Relaxed structures from a DFT study of gaseous GeI; name: iodogermylidyne radical

They can include metastable forms and fragments. An ion may have rearranged or come apart. Learned potentials proposed many of the starting structures.

The neutral form of GeI (1 Ge and 1 I atoms, doublet), relaxed in ωB97X-D3(BJ):
2
pbc="F F F"
Ge -0.926 0.21 0.81
I 0.926 -0.21 -0.81

The cation of GeI (1 Ge and 1 I atoms, charge +1, singlet), relaxed in ωB97X-D3(BJ):
2
pbc="F F F"
Ge -0.873 0.184 0.78
I 0.873 -0.184 -0.78

The anion of GeI (1 Ge and 1 I atoms, charge -1, triplet), relaxed in ωB97X-D3(BJ):
2
pbc="F F F"
Ge -1.022 0.228 0.832
I 1.022 -0.228 -0.832
